Relaxed structures from a DFT study of Te on Si's site next to a vacancy of Si in Si (Fd-3m)

They can include metastable forms, forms that only their symmetry keeps from distorting, and reference structures, such as a clean host or a free molecule. Many lattices were held, and may come from another functional. Learned potentials proposed many of the starting structures, and made any amorphous part.

A supercell with the defect (214 Si and 1 Te atoms, charge -2), relaxed in r2SCAN:
215
Lattice="16.3327 0 0 0 0 16.3327 0 -16.3327 0" pbc="T T T"
Si 0.681 -15.656 0.685
Si 6.116 -15.657 0.692
Si 11.563 -15.652 0.679
Si 3.398 -12.938 0.692
Si 8.843 -12.932 0.684
Si 14.293 -12.93 0.682
Si 0.682 -10.211 0.684
Si 6.122 -10.212 0.684
Si 11.57 -10.207 0.679
Si 3.403 -7.491 0.679
Si 8.848 -7.485 0.679
Si 14.296 -7.48 0.673
Si 0.681 -4.761 0.679
Si 6.125 -4.762 0.682
Si 11.574 -4.759 0.673
Si 3.399 -2.041 0.685
Si 8.843 -2.04 0.684
Si 14.294 -2.041 0.679
Si 10.201 -14.296 2.047
Si 15.651 -14.293 2.046
Si 7.48 -11.575 2.048
Si 12.928 -11.571 2.043
Si 4.759 -8.854 2.047
Si 10.207 -8.848 2.042
Si 15.652 -8.848 2.036
Si 2.043 -6.13 2.035
Si 7.484 -6.127 2.043
Si 12.934 -6.121 2.038
Si 4.762 -3.404 2.046
Si 10.206 -3.403 2.036
Si 15.656 -3.398 2.047
Si 12.925 -0.679 2.035
Si 4.749 -14.306 2.062
Si 2.032 -11.582 2.055
Si 2.036 -0.686 2.053
Si 7.473 -0.69 2.055
Si 3.387 -15.667 3.435
Si 8.835 -15.657 3.411
Si 14.287 -15.66 3.398
Si 0.684 -12.958 3.43
Si 6.116 -12.939 3.411
Si 11.565 -12.934 3.407
Si 3.398 -10.22 3.411
Si 8.843 -10.212 3.405
Si 14.292 -10.209 3.403
Si 0.679 -7.492 3.397
Si 6.121 -7.489 3.407
Si 11.571 -7.484 3.4
Si 3.394 -4.768 3.398
Si 8.846 -4.762 3.403
Si 14.292 -4.763 3.405
Si 0.678 -2.044 3.424
Si 6.097 -2.038 3.43
Si 11.563 -2.043 3.397
Si 2.005 -14.348 4.82
Si 7.465 -14.306 4.778
Si 12.933 -14.292 4.764
Si 4.749 -11.59 4.778
Si 10.201 -11.574 4.768
Si 15.651 -11.573 4.766
Si 7.48 -8.854 4.768
Si 2.041 -8.848 4.766
Si 12.93 -8.846 4.765
Si 4.763 -6.122 4.764
Si 10.209 -6.125 4.765
Si 15.66 -6.129 4.759
Si 2.057 -3.409 4.772
Si 7.482 -3.404 4.766
Si 12.926 -3.394 4.759
Si 4.707 -0.717 4.82
Si 10.207 -0.681 4.766
Si 15.646 -0.665 4.772
Si 6.092 -15.667 6.14
Si 11.575 -15.656 6.129
Si 3.387 -12.963 6.14
Si 8.835 -12.939 6.129
Si 14.287 -12.926 6.133
Si 0.681 -10.212 6.128
Si 6.116 -10.22 6.129
Si 11.563 -10.206 6.125
Si 3.398 -7.48 6.129
Si 8.848 -7.491 6.125
Si 14.293 -7.481 6.123
Si 0.665 -4.755 6.119
Si 6.129 -4.768 6.133
Si 11.573 -4.762 6.123
Si 14.3 -2.057 6.119
Si 8.842 -2.041 6.129
Si 0.676 -15.733 6.205
Si 3.322 -2.046 6.205
Si 4.707 -14.348 7.523
Si 10.207 -14.294 7.486
Si 15.646 -14.3 7.471
Si 2.036 -11.581 7.491
Si 7.473 -11.582 7.495
Si 12.925 -11.563 7.484
Si 4.761 -8.848 7.486
Si 10.211 -8.843 7.488
Si 15.656 -8.842 7.486
Si 2.044 -6.103 7.483
Si 7.492 -6.13 7.484
Si 12.958 -6.097 7.489
Si 4.755 -3.409 7.471
Si 10.213 -3.399 7.486
Si 15.733 -3.322 7.481
Si 7.474 -0.686 7.491
Si 12.951 -0.678 7.483
Te 1.362 -1.36 8.165
Si 8.842 -15.656 8.847
Si 0.678 -12.951 8.849
Si 6.097 -12.958 8.843
Si 11.563 -12.925 8.848
Si 3.399 -10.212 8.847
Si 8.843 -10.211 8.845
Si 14.294 -10.207 8.846
Si 0.686 -7.474 8.841
Si 6.13 -7.492 8.848
Si 11.582 -7.472 8.837
Si 8.848 -4.761 8.846
Si 14.348 -4.707 8.81
Si 6.103 -2.044 8.849
Si 11.581 -2.036 8.841
Si 3.322 -15.733 8.851
Si 14.3 -15.647 8.862
Si 3.408 -4.755 8.862
Si 2.046 -3.322 10.127
Si 15.733 -0.677 10.127
Si 2.057 -14.3 10.214
Si 7.482 -14.293 10.209
Si 12.926 -14.287 10.199
Si 4.762 -11.573 10.209
Si 10.206 -11.563 10.208
Si 15.656 -11.574 10.204
Si 2.042 -8.842 10.204
Si 7.491 -8.848 10.208
Si 12.939 -8.835 10.203
Si 4.768 -6.129 10.199
Si 10.22 -6.116 10.203
Si 15.668 -6.092 10.193
Si 7.48 -3.398 10.204
Si 12.963 -3.387 10.192
Si 4.755 -0.665 10.214
Si 10.213 -0.681 10.204
Si 0.718 -4.707 11.512
Si 14.348 -2.004 11.512
Si 6.129 -15.66 11.573
Si 11.573 -15.651 11.567
Si 0.665 -15.646 11.56
Si 3.394 -12.926 11.573
Si 8.846 -12.93 11.567
Si 14.292 -12.933 11.568
Si 0.681 -10.207 11.566
Si 6.125 -10.209 11.567
Si 11.574 -10.201 11.564
Si 3.404 -7.481 11.567
Si 8.854 -7.48 11.564
Si 14.306 -7.465 11.554
Si 6.122 -4.763 11.568
Si 11.59 -4.749 11.554
Si 3.408 -2.057 11.56
Si 8.848 -2.041 11.566
Si 4.763 -14.292 12.927
Si 10.209 -14.292 12.93
Si 15.66 -14.287 12.934
Si 2.043 -11.563 12.935
Si 7.484 -11.571 12.932
Si 12.934 -11.565 12.926
Si 4.762 -8.846 12.93
Si 10.212 -8.843 12.928
Si 15.657 -8.835 12.921
Si 2.038 -6.097 12.902
Si 7.49 -6.121 12.926
Si 12.939 -6.116 12.921
Si 4.768 -3.394 12.934
Si 10.22 -3.398 12.921
Si 15.668 -3.387 12.897
Si 2.044 -0.678 12.909
Si 7.492 -0.679 12.935
Si 12.958 -0.684 12.902
Si 3.399 -15.656 14.285
Si 8.848 -15.652 14.297
Si 14.293 -15.651 14.287
Si 0.679 -12.925 14.297
Si 6.121 -12.934 14.295
Si 11.571 -12.928 14.289
Si 3.402 -10.206 14.297
Si 8.848 -10.207 14.29
Si 14.296 -10.201 14.286
Si 0.69 -7.472 14.278
Si 6.127 -7.484 14.289
Si 11.575 -7.479 14.285
Si 3.404 -4.762 14.287
Si 8.854 -4.759 14.285
Si 14.306 -4.749 14.27
Si 0.686 -2.036 14.279
Si 6.13 -2.043 14.297
Si 11.582 -2.032 14.278
Si 2.04 -8.843 15.649
Si 12.932 -8.843 15.648
Si 10.212 -6.122 15.648
Si 15.657 -6.116 15.64
Si 2.042 -3.399 15.647
Si 12.938 -3.398 15.64
Si 10.211 -0.682 15.649
Si 15.656 -0.68 15.647
Si 2.041 -14.294 15.653
Si 7.48 -14.296 15.659
Si 12.93 -14.292 15.651
Si 4.759 -11.574 15.659
Si 10.207 -11.57 15.653
Si 15.652 -11.563 15.653
Si 7.485 -8.848 15.653
Si 4.762 -6.124 15.651
Si 7.492 -3.402 15.653
Si 4.761 -0.681 15.653
